Relaxed structures: R3m KNO3(11-20) on Fm-3m PbTe(111)

3 cells of KNO3(11-20) on 4 of PbTe(111), with [0001] along [1-21]; the film is strained by −2.3% and −3.2% in the plane and +2.3% along its normal. The learned potential PET-MAD placed the film on the substrate, for up to three pairs of terminations. DFT then relaxed up to 6 Å on each side of the interface, with the rest of the substrate held and the rest of the film rigid, and the same atoms of each slab alone.

The strained slab of R3m KNO3(11-20) alone (21 K, 21 N and 63 O atoms), relaxed in r2SCAN+rVV10:
105
Lattice="0 7.9703 0 -9.2034 0 0 0 0 32" pbc="T T F"
O -6.201 1.325 6.747
O -0.065 3.982 6.747
O -3.134 6.639 6.747
O -7.978 0.468 7.653
N -6.762 0.742 7.704
K -3.641 1.216 7.655
O -1.843 3.125 7.653
N -0.626 3.399 7.704
K -6.71 3.872 7.655
O -4.911 5.781 7.652
N -3.694 6.055 7.704
K -0.574 6.529 7.655
O -6.099 0.468 8.741
O -9.167 3.125 8.741
O -3.032 5.783 8.741
O -1.532 0.463 9.338
O -4.6 3.119 9.338
O -7.668 5.776 9.338
N -2.163 0.428 10.423
O -3.415 0.457 10.416
K -8.284 1.114 10.42
O -6.482 3.113 10.416
N -5.231 3.085 10.423
K -2.148 3.771 10.42
N -8.298 5.742 10.422
O -0.347 5.77 10.416
K -5.216 6.427 10.42
O -1.538 0.418 11.508
O -4.606 3.075 11.508
O -7.674 5.732 11.508
O -6.154 0.523 12.12
O -0.019 3.18 12.12
O -3.087 5.836 12.12
O -7.981 0.209 13.219
N -6.756 0.401 13.22
K -3.706 1.081 13.22
O -1.845 2.865 13.219
N -0.621 3.058 13.22
K -6.774 3.738 13.22
O -4.913 5.522 13.219
N -3.689 5.714 13.22
K -0.638 6.395 13.22
O -6.155 0.523 14.32
O -0.02 3.18 14.32
O -3.088 5.837 14.32
O -1.553 0.523 14.901
O -4.62 3.18 14.901
O -7.688 5.836 14.901
O -3.379 0.209 16
N -2.155 0.401 16.001
K -8.308 1.081 16.002
O -6.447 2.865 16
N -5.223 3.058 16.001
K -2.172 3.738 16.002
O -0.311 5.522 16
N -8.29 5.714 16.001
K -5.24 6.395 16.002
O -1.554 0.523 17.102
O -4.621 3.18 17.102
O -7.689 5.837 17.102
O -6.154 0.523 17.682
O -0.019 3.18 17.682
O -3.087 5.836 17.682
O -7.981 0.209 18.782
N -6.756 0.401 18.783
K -3.706 1.081 18.783
O -1.845 2.865 18.782
N -0.621 3.058 18.783
K -6.774 3.738 18.783
O -4.913 5.522 18.782
N -3.689 5.714 18.783
K -0.638 6.395 18.783
O -6.155 0.523 19.883
O -0.02 3.18 19.883
O -3.088 5.837 19.883
O -1.538 0.412 20.505
O -4.606 3.069 20.505
O -7.673 5.726 20.505
O -3.412 0.448 21.592
N -2.162 0.418 21.588
K -8.292 1.132 21.587
O -6.479 3.105 21.592
N -5.23 3.075 21.588
K -2.156 3.789 21.587
N -8.298 5.731 21.588
O -0.344 5.762 21.592
K -5.224 6.446 21.587
O -1.535 0.45 22.671
O -4.603 3.107 22.671
O -7.671 5.764 22.671
O -6.115 0.465 23.279
O -9.182 3.121 23.279
O -3.047 5.778 23.279
N -6.769 0.721 24.323
N -0.634 3.378 24.323
N -3.702 6.035 24.323
O -7.98 0.439 24.378
K -3.645 1.203 24.355
O -1.845 3.095 24.378
K -6.713 3.86 24.355
O -4.913 5.752 24.378
K -0.577 6.516 24.355
O -6.208 1.3 25.279
O -0.072 3.957 25.279
O -3.14 6.614 25.279
